Relaxed structures from a DFT study of an adlayer of CN on N-terminated ε-TaN(10-11)

They can include metastable forms and reference structures, such as a clean host or a free molecule. Learned potentials proposed many of the starting structures, and made any amorphous part.

A slab (C12N60Ta48), relaxed in rev-vdW-DF2 with the first 56 atoms held:
120
Lattice="10.7408 0 0 0 10.4199 0 0 0 25" pbc="T T F"
N 3.712 1.023 6
N 9.083 3.628 6
N 3.712 6.233 6
N 9.083 8.838 6
Ta 5.541 0 6.553
Ta 0.17 2.605 6.553
Ta 5.541 5.21 6.553
Ta 0.17 7.815 6.553
Ta 2.224 0 6.961
N 7.594 0.559 6.961
Ta 7.594 2.605 6.961
N 2.224 3.164 6.961
Ta 2.224 5.21 6.961
N 7.594 5.769 6.961
Ta 7.594 7.815 6.961
N 2.224 8.374 6.961
Ta 9.648 0 7.369
Ta 4.277 2.605 7.369
Ta 9.648 5.21 7.369
Ta 4.277 7.815 7.369
N 0.735 1.023 7.922
N 6.106 3.628 7.922
N 0.735 6.233 7.922
N 6.106 8.838 7.922
N 5.292 1.023 8.447
N 10.662 3.628 8.447
N 5.292 6.233 8.447
N 10.662 8.838 8.447
Ta 7.12 0 9
Ta 1.75 2.605 9
Ta 7.12 5.21 9
Ta 1.75 7.815 9
Ta 3.803 0 9.408
N 9.174 0.559 9.408
Ta 9.174 2.605 9.408
N 3.803 3.164 9.408
Ta 3.803 5.21 9.408
N 9.174 5.769 9.408
Ta 9.174 7.815 9.408
N 3.803 8.374 9.408
Ta 0.486 0 9.816
Ta 5.857 2.605 9.816
Ta 0.486 5.21 9.816
Ta 5.857 7.815 9.816
N 2.315 1.023 10.369
N 7.685 3.628 10.369
N 2.315 6.233 10.369
N 7.685 8.838 10.369
N 6.872 1.023 10.894
N 1.501 3.628 10.894
N 6.872 6.233 10.894
N 1.501 8.838 10.894
Ta 8.7 0 11.447
Ta 3.33 2.605 11.447
Ta 8.7 5.21 11.447
Ta 3.33 7.815 11.447
Ta 5.383 0.009 11.877
N 0.012 0.568 11.856
Ta 0.017 2.611 11.87
N 5.384 3.175 11.855
Ta 5.386 5.218 11.882
N 0.014 5.783 11.853
Ta 0.013 7.826 11.878
N 5.385 8.385 11.854
Ta 2.069 0.006 12.241
Ta 7.442 2.609 12.242
Ta 2.073 5.218 12.239
Ta 7.442 7.818 12.24
N 9.281 3.627 12.838
N 3.905 1.018 12.852
N 3.905 6.228 12.851
N 9.275 8.831 12.854
N 8.417 1.011 13.314
N 3.051 3.625 13.318
N 8.413 6.223 13.323
N 3.048 8.834 13.316
Ta 10.305 0.006 13.921
Ta 4.946 2.611 13.917
Ta 10.316 5.219 13.913
Ta 4.943 7.819 13.913
N 1.566 0.544 14.173
N 6.94 3.164 14.177
N 1.573 5.764 14.167
N 6.942 8.358 14.167
Ta 1.597 2.568 14.442
Ta 6.959 5.167 14.437
Ta 1.589 7.785 14.445
Ta 6.964 10.383 14.443
Ta 3.51 0.021 14.734
Ta 8.904 2.639 14.708
Ta 3.513 5.23 14.738
Ta 8.88 7.823 14.737
N 5.355 1.011 15.344
N 0 3.618 15.337
N 5.357 6.22 15.35
N 10.715 8.824 15.349
C 8.65 0.512 15.591
C 3.295 3.092 15.58
C 8.655 5.662 15.598
C 3.294 8.306 15.576
N 9.781 0.994 15.812
N 4.426 3.582 15.79
N 9.781 6.171 15.79
N 4.426 8.795 15.783
C 2.012 1.411 16.41
C 1.994 6.619 16.413
C 7.382 9.219 16.401
C 7.905 3.424 16.512
C 5.519 1.225 16.668
C 0.114 3.832 16.666
C 5.466 6.513 16.666
C 0.126 9.059 16.671
N 2.714 0.522 16.761
N 2.691 5.724 16.753
N 8.082 8.33 16.756
N 7.078 4.139 16.952
N 5.68 1.372 17.815
N 0.213 3.984 17.82
N 5.53 6.787 17.799
N 0.263 9.241 17.816

A slab (C12N60Ta48), relaxed in rev-vdW-DF2 with the first 56 atoms held:
120
Lattice="10.7408 0 0 0 10.4199 0 0 0 25" pbc="T T F"
N 3.712 1.023 6
N 9.083 3.628 6
N 3.712 6.233 6
N 9.083 8.838 6
Ta 5.541 0 6.553
Ta 0.17 2.605 6.553
Ta 5.541 5.21 6.553
Ta 0.17 7.815 6.553
Ta 2.224 0 6.961
N 7.594 0.559 6.961
Ta 7.594 2.605 6.961
N 2.224 3.164 6.961
Ta 2.224 5.21 6.961
N 7.594 5.769 6.961
Ta 7.594 7.815 6.961
N 2.224 8.374 6.961
Ta 9.648 0 7.369
Ta 4.277 2.605 7.369
Ta 9.648 5.21 7.369
Ta 4.277 7.815 7.369
N 0.735 1.023 7.922
N 6.106 3.628 7.922
N 0.735 6.233 7.922
N 6.106 8.838 7.922
N 5.292 1.023 8.447
N 10.662 3.628 8.447
N 5.292 6.233 8.447
N 10.662 8.838 8.447
Ta 7.12 0 9
Ta 1.75 2.605 9
Ta 7.12 5.21 9
Ta 1.75 7.815 9
Ta 3.803 0 9.408
N 9.174 0.559 9.408
Ta 9.174 2.605 9.408
N 3.803 3.164 9.408
Ta 3.803 5.21 9.408
N 9.174 5.769 9.408
Ta 9.174 7.815 9.408
N 3.803 8.374 9.408
Ta 0.486 0 9.816
Ta 5.857 2.605 9.816
Ta 0.486 5.21 9.816
Ta 5.857 7.815 9.816
N 2.315 1.023 10.369
N 7.685 3.628 10.369
N 2.315 6.233 10.369
N 7.685 8.838 10.369
N 6.872 1.023 10.894
N 1.501 3.628 10.894
N 6.872 6.233 10.894
N 1.501 8.838 10.894
Ta 8.7 0 11.447
Ta 3.33 2.605 11.447
Ta 8.7 5.21 11.447
Ta 3.33 7.815 11.447
Ta 5.382 0.005 11.86
N 0.014 0.571 11.854
Ta 0.008 2.613 11.864
N 5.385 3.18 11.851
Ta 5.381 5.222 11.875
N 0.012 5.779 11.855
Ta 0.014 7.823 11.872
N 5.381 8.38 11.858
Ta 7.441 2.615 12.239
Ta 2.071 5.217 12.241
Ta 2.069 0.007 12.256
Ta 7.439 7.819 12.259
N 3.904 1.025 12.832
N 9.271 3.618 12.849
N 9.279 8.841 12.841
N 3.906 6.223 12.86
N 8.428 1.023 13.303
N 3.053 3.627 13.302
N 8.415 6.224 13.318
N 3.049 8.829 13.32
Ta 10.311 0.003 13.925
Ta 4.932 2.609 13.913
Ta 10.299 5.207 13.917
Ta 4.937 7.813 13.93
N 1.568 0.588 14.215
N 6.94 3.15 14.164
N 1.568 5.737 14.167
N 6.939 8.388 14.217
Ta 1.568 2.589 14.325
Ta 6.949 10.395 14.318
Ta 1.611 7.763 14.447
Ta 6.968 5.169 14.451
Ta 3.535 0.045 14.736
Ta 8.874 2.585 14.747
Ta 3.506 5.186 14.748
Ta 8.909 7.854 14.742
N 5.392 0.996 15.3
N 10.721 3.577 15.316
N 0.019 8.823 15.338
N 5.345 6.196 15.351
C 8.593 0.374 15.616
C 3.221 2.972 15.611
C 8.665 5.703 15.589
C 3.301 8.321 15.598
N 9.717 0.918 15.78
N 4.349 3.513 15.775
N 9.8 6.176 15.802
N 4.433 8.798 15.811
C 7.385 4.009 16.406
C 2.019 6.601 16.396
C 5.617 1.191 16.62
C 0.165 3.787 16.64
C 2.784 0.661 16.673
C 5.475 6.396 16.684
C 8.133 8.426 16.679
C 0.197 9.031 16.664
N 8.085 3.118 16.751
N 2.696 5.698 16.757
N 2.261 1.161 17.597
N 7.582 8.872 17.613
N 5.817 1.339 17.761
N 0.306 3.965 17.786
N 5.579 6.521 17.84
N 0.374 9.148 17.812

A slab (C13N61Ta48), relaxed in rev-vdW-DF2 with the first 56 atoms held:
122
Lattice="10.7408 0 0 0 10.4199 0 0 0 25" pbc="T T F"
N 3.712 1.023 6
N 9.083 3.628 6
N 3.712 6.233 6
N 9.083 8.838 6
Ta 5.541 0 6.553
Ta 0.17 2.605 6.553
Ta 5.541 5.21 6.553
Ta 0.17 7.815 6.553
Ta 2.224 0 6.961
N 7.594 0.559 6.961
Ta 7.594 2.605 6.961
N 2.224 3.164 6.961
Ta 2.224 5.21 6.961
N 7.594 5.769 6.961
Ta 7.594 7.815 6.961
N 2.224 8.374 6.961
Ta 9.648 0 7.369
Ta 4.277 2.605 7.369
Ta 9.648 5.21 7.369
Ta 4.277 7.815 7.369
N 0.735 1.023 7.922
N 6.106 3.628 7.922
N 0.735 6.233 7.922
N 6.106 8.838 7.922
N 5.292 1.023 8.447
N 10.662 3.628 8.447
N 5.292 6.233 8.447
N 10.662 8.838 8.447
Ta 7.12 0 9
Ta 1.75 2.605 9
Ta 7.12 5.21 9
Ta 1.75 7.815 9
Ta 3.803 0 9.408
N 9.174 0.559 9.408
Ta 9.174 2.605 9.408
N 3.803 3.164 9.408
Ta 3.803 5.21 9.408
N 9.174 5.769 9.408
Ta 9.174 7.815 9.408
N 3.803 8.374 9.408
Ta 0.486 0 9.816
Ta 5.857 2.605 9.816
Ta 0.486 5.21 9.816
Ta 5.857 7.815 9.816
N 2.315 1.023 10.369
N 7.685 3.628 10.369
N 2.315 6.233 10.369
N 7.685 8.838 10.369
N 6.872 1.023 10.894
N 1.501 3.628 10.894
N 6.872 6.233 10.894
N 1.501 8.838 10.894
Ta 8.7 0 11.447
Ta 3.33 2.605 11.447
Ta 8.7 5.21 11.447
Ta 3.33 7.815 11.447
N 0.02 0.584 11.839
N 5.383 3.162 11.832
Ta 5.375 5.208 11.845
N 0.009 5.78 11.835
Ta 0.001 7.819 11.837
N 5.388 8.379 11.834
Ta 5.388 0.004 11.883
Ta 0.013 2.615 11.884
Ta 7.441 7.815 12.242
Ta 2.103 0.015 12.253
Ta 7.442 2.591 12.263
Ta 2.069 5.206 12.267
N 3.914 1.02 12.846
N 3.902 6.232 12.829
N 9.27 8.845 12.816
N 9.275 3.619 12.865
N 2.992 3.586 13.322
N 3.067 8.83 13.299
N 8.398 0.996 13.44
N 8.43 6.214 13.363
Ta 10.342 0.001 13.889
Ta 4.897 2.606 13.873
Ta 10.326 5.204 13.912
Ta 4.931 7.793 13.887
N 1.618 0.556 14.17
N 6.907 3.125 14.196
Ta 6.951 5.154 14.237
N 1.585 5.833 14.243
N 6.92 8.319 14.196
Ta 1.533 7.808 14.256
Ta 6.935 10.345 14.38
Ta 1.622 2.532 14.518
Ta 8.893 7.928 14.717
Ta 8.854 2.75 14.815
Ta 3.572 5.313 14.782
Ta 3.576 10.37 15.003
N 5.397 1.09 15.272
N 5.46 6.174 15.273
N 10.737 8.846 15.283
N 0.007 3.661 15.364
C 3.564 8.034 15.534
C 3.743 3.189 15.581
C 9.906 0.896 15.752
C 9.845 6.136 15.787
N 2.538 8.664 15.875
N 2.724 3.748 15.997
C 7.658 4.455 16.144
C 7.996 9.193 16.216
C 2.369 0.977 16.432
C 5.565 1.707 16.466
C 5.875 6.654 16.464
N 9.284 1.421 16.617
C 0.12 9.045 16.614
N 7.22 10.02 16.572
C 0.14 4.008 16.667
N 9.322 6.768 16.65
N 1.477 1.659 16.793
C 3.228 6.073 16.773
N 8.185 3.675 16.866
C 4.358 9.91 17
N 5.661 2.348 17.442
N 6.338 7.064 17.458
N 0.274 4.327 17.782
N 0.217 9.191 17.769
N 3.073 6.364 17.899
N 4.634 9.636 18.102

A slab (C13N61Ta48), relaxed in rev-vdW-DF2 with the first 56 atoms held:
122
Lattice="10.7408 0 0 0 10.4199 0 0 0 25" pbc="T T F"
N 3.712 1.023 6
N 9.083 3.628 6
N 3.712 6.233 6
N 9.083 8.838 6
Ta 5.541 0 6.553
Ta 0.17 2.605 6.553
Ta 5.541 5.21 6.553
Ta 0.17 7.815 6.553
Ta 2.224 0 6.961
N 7.594 0.559 6.961
Ta 7.594 2.605 6.961
N 2.224 3.164 6.961
Ta 2.224 5.21 6.961
N 7.594 5.769 6.961
Ta 7.594 7.815 6.961
N 2.224 8.374 6.961
Ta 9.648 0 7.369
Ta 4.277 2.605 7.369
Ta 9.648 5.21 7.369
Ta 4.277 7.815 7.369
N 0.735 1.023 7.922
N 6.106 3.628 7.922
N 0.735 6.233 7.922
N 6.106 8.838 7.922
N 5.292 1.023 8.447
N 10.662 3.628 8.447
N 5.292 6.233 8.447
N 10.662 8.838 8.447
Ta 7.12 0 9
Ta 1.75 2.605 9
Ta 7.12 5.21 9
Ta 1.75 7.815 9
Ta 3.803 0 9.408
N 9.174 0.559 9.408
Ta 9.174 2.605 9.408
N 3.803 3.164 9.408
Ta 3.803 5.21 9.408
N 9.174 5.769 9.408
Ta 9.174 7.815 9.408
N 3.803 8.374 9.408
Ta 0.486 0 9.816
Ta 5.857 2.605 9.816
Ta 0.486 5.21 9.816
Ta 5.857 7.815 9.816
N 2.315 1.023 10.369
N 7.685 3.628 10.369
N 2.315 6.233 10.369
N 7.685 8.838 10.369
N 6.872 1.023 10.894
N 1.501 3.628 10.894
N 6.872 6.233 10.894
N 1.501 8.838 10.894
Ta 8.7 0 11.447
Ta 3.33 2.605 11.447
Ta 8.7 5.21 11.447
Ta 3.33 7.815 11.447
N 0.021 0.574 11.843
N 5.389 3.154 11.839
Ta 5.384 5.2 11.846
N 0 5.78 11.834
Ta 10.737 7.82 11.837
N 5.383 8.385 11.84
Ta 5.376 0.013 11.892
Ta 0.012 2.604 11.865
Ta 7.432 7.817 12.249
Ta 2.102 0.017 12.277
Ta 7.452 2.586 12.257
Ta 2.065 5.225 12.251
N 3.898 1.036 12.845
N 3.908 6.229 12.819
N 9.265 8.842 12.817
N 9.278 3.603 12.85
N 3.05 3.648 13.29
N 3.058 8.821 13.31
N 8.402 0.982 13.448
N 8.411 6.205 13.364
Ta 4.917 2.594 13.885
Ta 10.311 5.195 13.911
Ta 4.919 7.791 13.903
Ta 10.344 10.417 13.896
N 1.641 0.522 14.223
N 6.931 3.106 14.178
N 1.56 5.824 14.22
N 6.907 8.33 14.217
Ta 6.949 5.14 14.257
Ta 1.512 7.799 14.256
Ta 1.621 2.558 14.418
Ta 6.906 10.36 14.386
Ta 3.547 5.263 14.738
Ta 8.886 7.923 14.715
Ta 8.885 2.704 14.796
Ta 3.588 10.317 15.07
N 0.045 3.649 15.316
N 5.435 6.177 15.254
N 10.725 8.829 15.297
N 5.35 1.102 15.355
C 3.303 3.127 15.524
C 3.522 7.996 15.515
N 4.442 3.614 15.729
C 10.004 0.925 15.773
C 9.793 6.097 15.794
N 2.521 8.635 15.906
C 7.64 4.336 16.153
C 8.081 9.264 16.181
C 1.985 1.64 16.408
C 5.822 6.489 16.509
N 7.375 10.151 16.547
C 5.581 1.572 16.609
C 0.226 3.907 16.631
C 0.109 8.996 16.633
C 2.977 5.773 16.74
N 9.255 6.725 16.651
N 9.708 1.44 16.797
N 8.152 3.465 16.778
C 4.598 9.609 16.875
N 2.608 0.836 17.008
N 6.269 6.728 17.563
N 5.746 2.027 17.671
N 0.392 4.097 17.772
N 2.705 6.1 17.831
N 0.207 9.111 17.791
N 4.99 9.209 17.902

A slab (C13N61Ta48), relaxed in rev-vdW-DF2 with the first 56 atoms held:
122
Lattice="10.7408 0 0 0 10.4199 0 0 0 25" pbc="T T F"
N 3.712 1.023 6
N 9.083 3.628 6
N 3.712 6.233 6
N 9.083 8.838 6
Ta 5.541 0 6.553
Ta 0.17 2.605 6.553
Ta 5.541 5.21 6.553
Ta 0.17 7.815 6.553
Ta 2.224 0 6.961
N 7.594 0.559 6.961
Ta 7.594 2.605 6.961
N 2.224 3.164 6.961
Ta 2.224 5.21 6.961
N 7.594 5.769 6.961
Ta 7.594 7.815 6.961
N 2.224 8.374 6.961
Ta 9.648 0 7.369
Ta 4.277 2.605 7.369
Ta 9.648 5.21 7.369
Ta 4.277 7.815 7.369
N 0.735 1.023 7.922
N 6.106 3.628 7.922
N 0.735 6.233 7.922
N 6.106 8.838 7.922
N 5.292 1.023 8.447
N 10.662 3.628 8.447
N 5.292 6.233 8.447
N 10.662 8.838 8.447
Ta 7.12 0 9
Ta 1.75 2.605 9
Ta 7.12 5.21 9
Ta 1.75 7.815 9
Ta 3.803 0 9.408
N 9.174 0.559 9.408
Ta 9.174 2.605 9.408
N 3.803 3.164 9.408
Ta 3.803 5.21 9.408
N 9.174 5.769 9.408
Ta 9.174 7.815 9.408
N 3.803 8.374 9.408
Ta 0.486 0 9.816
Ta 5.857 2.605 9.816
Ta 0.486 5.21 9.816
Ta 5.857 7.815 9.816
N 2.315 1.023 10.369
N 7.685 3.628 10.369
N 2.315 6.233 10.369
N 7.685 8.838 10.369
N 6.872 1.023 10.894
N 1.501 3.628 10.894
N 6.872 6.233 10.894
N 1.501 8.838 10.894
Ta 8.7 0 11.447
Ta 3.33 2.605 11.447
Ta 8.7 5.21 11.447
Ta 3.33 7.815 11.447
N 0.008 0.58 11.829
N 5.383 3.169 11.835
N 0.017 5.785 11.842
N 5.378 8.372 11.844
Ta 0.009 2.617 11.869
Ta 5.38 5.206 11.852
Ta 0.016 7.821 11.875
Ta 5.385 10.418 11.866
Ta 7.434 7.813 12.248
Ta 2.073 10.414 12.235
Ta 7.45 2.596 12.252
Ta 2.08 5.207 12.256
N 3.893 1.035 12.782
N 3.914 6.228 12.834
N 9.274 8.844 12.817
N 9.27 3.623 12.851
N 3.041 8.783 13.319
N 8.407 0.997 13.445
N 3.027 3.595 13.441
N 8.41 6.211 13.36
Ta 4.953 2.576 13.883
Ta 10.312 5.215 13.911
Ta 4.905 7.827 13.926
Ta 10.333 10.416 13.886
N 1.561 0.576 14.134
N 6.935 3.128 14.161
N 1.581 5.793 14.169
N 6.916 8.333 14.21
Ta 6.946 5.164 14.268
Ta 1.544 2.556 14.375
Ta 6.919 10.352 14.369
Ta 1.644 7.818 14.519
Ta 3.539 0.047 14.692
Ta 3.538 5.314 14.746
Ta 8.905 7.944 14.714
Ta 8.87 2.723 14.799
N 5.361 0.992 15.334
N 10.736 3.685 15.336
N 5.429 6.248 15.278
N 0.002 8.865 15.364
C 10.001 0.954 15.752
C 4.577 3.533 15.766
C 9.735 6.106 15.791
C 3.9 8.594 15.928
N 2.634 9.071 15.907
C 2.723 1.399 16.196
C 7.57 4.295 16.158
C 8.074 9.261 16.184
C 2.47 6.239 16.36
N 1.927 2.212 16.543
C 0.094 3.997 16.649
C 5.809 6.386 16.563
N 9.114 6.713 16.61
N 7.305 10.088 16.562
C 5.396 1.304 16.653
N 4.14 4.165 16.673
C 0.049 9.118 16.692
N 9.697 1.483 16.766
N 8.014 3.386 16.782
N 1.54 6.831 16.782
C 4.453 8.624 17.244
N 6.204 6.443 17.662
N 5.389 1.579 17.788
N 0.171 4.272 17.782
N 0.063 9.33 17.84
N 4.809 8.89 18.326

A slab (C14N62Ta48), relaxed in rev-vdW-DF2 with the first 56 atoms held:
124
Lattice="10.7408 0 0 0 10.4199 0 0 0 25" pbc="T T F"
N 3.712 1.023 6
N 9.083 3.628 6
N 3.712 6.233 6
N 9.083 8.838 6
Ta 5.541 0 6.553
Ta 0.17 2.605 6.553
Ta 5.541 5.21 6.553
Ta 0.17 7.815 6.553
Ta 2.224 0 6.961
N 7.594 0.559 6.961
Ta 7.594 2.605 6.961
N 2.224 3.164 6.961
Ta 2.224 5.21 6.961
N 7.594 5.769 6.961
Ta 7.594 7.815 6.961
N 2.224 8.374 6.961
Ta 9.648 0 7.369
Ta 4.277 2.605 7.369
Ta 9.648 5.21 7.369
Ta 4.277 7.815 7.369
N 0.735 1.023 7.922
N 6.106 3.628 7.922
N 0.735 6.233 7.922
N 6.106 8.838 7.922
N 5.292 1.023 8.447
N 10.662 3.628 8.447
N 5.292 6.233 8.447
N 10.662 8.838 8.447
Ta 7.12 0 9
Ta 1.75 2.605 9
Ta 7.12 5.21 9
Ta 1.75 7.815 9
Ta 3.803 0 9.408
N 9.174 0.559 9.408
Ta 9.174 2.605 9.408
N 3.803 3.164 9.408
Ta 3.803 5.21 9.408
N 9.174 5.769 9.408
Ta 9.174 7.815 9.408
N 3.803 8.374 9.408
Ta 0.486 0 9.816
Ta 5.857 2.605 9.816
Ta 0.486 5.21 9.816
Ta 5.857 7.815 9.816
N 2.315 1.023 10.369
N 7.685 3.628 10.369
N 2.315 6.233 10.369
N 7.685 8.838 10.369
N 6.872 1.023 10.894
N 1.501 3.628 10.894
N 6.872 6.233 10.894
N 1.501 8.838 10.894
Ta 8.7 0 11.447
Ta 3.33 2.605 11.447
Ta 8.7 5.21 11.447
Ta 3.33 7.815 11.447
N 0.018 0.597 11.825
N 5.381 3.18 11.824
Ta 0.009 7.815 11.85
N 5.393 8.387 11.823
Ta 5.386 0.006 11.871
Ta 0.007 2.626 11.876
Ta 5.36 5.229 11.859
N 0.023 5.776 11.856
Ta 2.094 0.002 12.245
Ta 7.459 7.803 12.231
Ta 7.443 2.601 12.255
Ta 2.109 5.215 12.352
N 3.908 1.026 12.818
N 3.899 6.267 12.802
N 9.278 8.849 12.818
N 9.264 3.617 12.861
N 2.986 3.541 13.242
N 3.084 8.814 13.348
N 8.413 6.207 13.392
N 8.383 0.997 13.462
Ta 10.351 0.028 13.862
Ta 4.866 2.647 13.852
Ta 10.313 5.203 13.934
Ta 4.958 7.799 13.852
N 1.604 0.614 14.143
N 6.945 8.357 14.145
N 6.888 3.169 14.153
Ta 6.877 5.201 14.268
N 1.571 5.819 14.316
Ta 1.521 7.823 14.302
Ta 6.861 10.383 14.357
Ta 1.636 2.596 14.476
Ta 8.869 7.957 14.738
Ta 3.52 0.041 14.802
Ta 8.819 2.73 14.814
N 5.323 1.153 15.273
N 10.714 8.88 15.286
N 10.72 3.659 15.351
N 5.375 6.27 15.362
C 3.74 3.429 15.472
C 10.026 0.974 15.716
C 5.022 8.91 15.741
Ta 3.252 5.861 15.759
C 9.801 6.122 15.8
N 2.691 3.844 15.947
N 2.462 8.983 15.939
C 2.933 7.857 16.123
N 8.109 9.334 16.145
C 7.518 4.364 16.158
C 2.589 1.109 16.407
C 6.093 6.682 16.427
C 5.396 1.636 16.535
N 9.322 6.839 16.618
C 0.087 9.15 16.61
C 7.517 10.263 16.607
N 9.558 1.485 16.676
C 0.014 3.88 16.685
N 7.991 3.471 16.78
N 5.055 9.418 16.81
N 1.681 1.709 16.857
C 1.797 6.359 17.247
N 6.733 7.059 17.335
N 5.427 2.092 17.611
C 4.098 5.414 17.672
N 0.012 4.024 17.844
N 0.14 9.392 17.751
N 1.084 6.691 18.118
N 4.593 5.062 18.674

A slab (C14N62Ta48), relaxed in rev-vdW-DF2 with the first 56 atoms held:
124
Lattice="10.7408 0 0 0 10.4199 0 0 0 25" pbc="T T F"
N 3.712 1.023 6
N 9.083 3.628 6
N 3.712 6.233 6
N 9.083 8.838 6
Ta 5.541 0 6.553
Ta 0.17 2.605 6.553
Ta 5.541 5.21 6.553
Ta 0.17 7.815 6.553
Ta 2.224 0 6.961
N 7.594 0.559 6.961
Ta 7.594 2.605 6.961
N 2.224 3.164 6.961
Ta 2.224 5.21 6.961
N 7.594 5.769 6.961
Ta 7.594 7.815 6.961
N 2.224 8.374 6.961
Ta 9.648 0 7.369
Ta 4.277 2.605 7.369
Ta 9.648 5.21 7.369
Ta 4.277 7.815 7.369
N 0.735 1.023 7.922
N 6.106 3.628 7.922
N 0.735 6.233 7.922
N 6.106 8.838 7.922
N 5.292 1.023 8.447
N 10.662 3.628 8.447
N 5.292 6.233 8.447
N 10.662 8.838 8.447
Ta 7.12 0 9
Ta 1.75 2.605 9
Ta 7.12 5.21 9
Ta 1.75 7.815 9
Ta 3.803 0 9.408
N 9.174 0.559 9.408
Ta 9.174 2.605 9.408
N 3.803 3.164 9.408
Ta 3.803 5.21 9.408
N 9.174 5.769 9.408
Ta 9.174 7.815 9.408
N 3.803 8.374 9.408
Ta 0.486 0 9.816
Ta 5.857 2.605 9.816
Ta 0.486 5.21 9.816
Ta 5.857 7.815 9.816
N 2.315 1.023 10.369
N 7.685 3.628 10.369
N 2.315 6.233 10.369
N 7.685 8.838 10.369
N 6.872 1.023 10.894
N 1.501 3.628 10.894
N 6.872 6.233 10.894
N 1.501 8.838 10.894
Ta 8.7 0 11.447
Ta 3.33 2.605 11.447
Ta 8.7 5.21 11.447
Ta 3.33 7.815 11.447
Ta 5.37 0.001 11.847
N 0.018 0.589 11.83
N 5.38 3.173 11.826
Ta 5.367 5.218 11.839
N 0.025 5.795 11.847
N 5.384 8.374 11.834
Ta 0.012 2.62 11.877
Ta 10.731 7.826 11.854
Ta 7.451 2.605 12.248
Ta 2.092 0.012 12.255
Ta 2.115 5.209 12.343
Ta 7.444 7.819 12.266
N 3.915 1.017 12.824
N 3.912 6.247 12.801
N 9.275 3.631 12.859
N 9.257 8.847 12.865
N 2.985 3.53 13.237
N 3.056 8.816 13.292
N 8.409 1.021 13.405
N 8.426 6.235 13.405
Ta 10.339 0.023 13.886
Ta 4.87 2.619 13.852
Ta 10.337 5.216 13.918
Ta 4.899 7.776 13.875
N 1.625 0.574 14.164
N 6.9 3.144 14.162
Ta 6.923 5.171 14.23
N 6.882 8.367 14.206
N 1.592 5.846 14.29
Ta 1.507 7.832 14.303
Ta 6.877 10.403 14.26
Ta 1.636 2.565 14.476
Ta 8.836 2.747 14.804
Ta 8.815 7.988 14.841
Ta 3.623 10.3 14.944
N 5.395 1.111 15.252
N 10.728 3.655 15.342
N 5.46 6.233 15.289
N 10.691 8.889 15.314
C 3.725 3.392 15.443
C 9.928 0.938 15.747
Ta 3.386 5.8 15.66
C 3.463 7.992 15.654
C 9.875 6.126 15.777
N 2.489 8.814 15.849
N 2.671 3.853 15.891
C 7.614 4.442 16.129
C 7.681 9.792 16.144
C 2.566 1.052 16.415
C 6.099 6.733 16.367
C 5.634 1.645 16.47
C 0.162 9.184 16.618
N 9.36 1.446 16.655
N 1.631 1.7 16.722
C 0.068 3.879 16.674
N 9.408 6.715 16.692
N 8.123 3.619 16.814
N 8.269 9.008 16.816
C 4.6 9.732 16.839
C 2.018 6.426 17.133
N 6.685 7.089 17.319
N 5.836 2.149 17.506
C 4.211 5.3 17.556
N 0.352 9.464 17.737
N 0.127 4.035 17.83
N 5.038 9.433 17.882
N 1.281 6.743 17.988
N 4.664 4.907 18.563
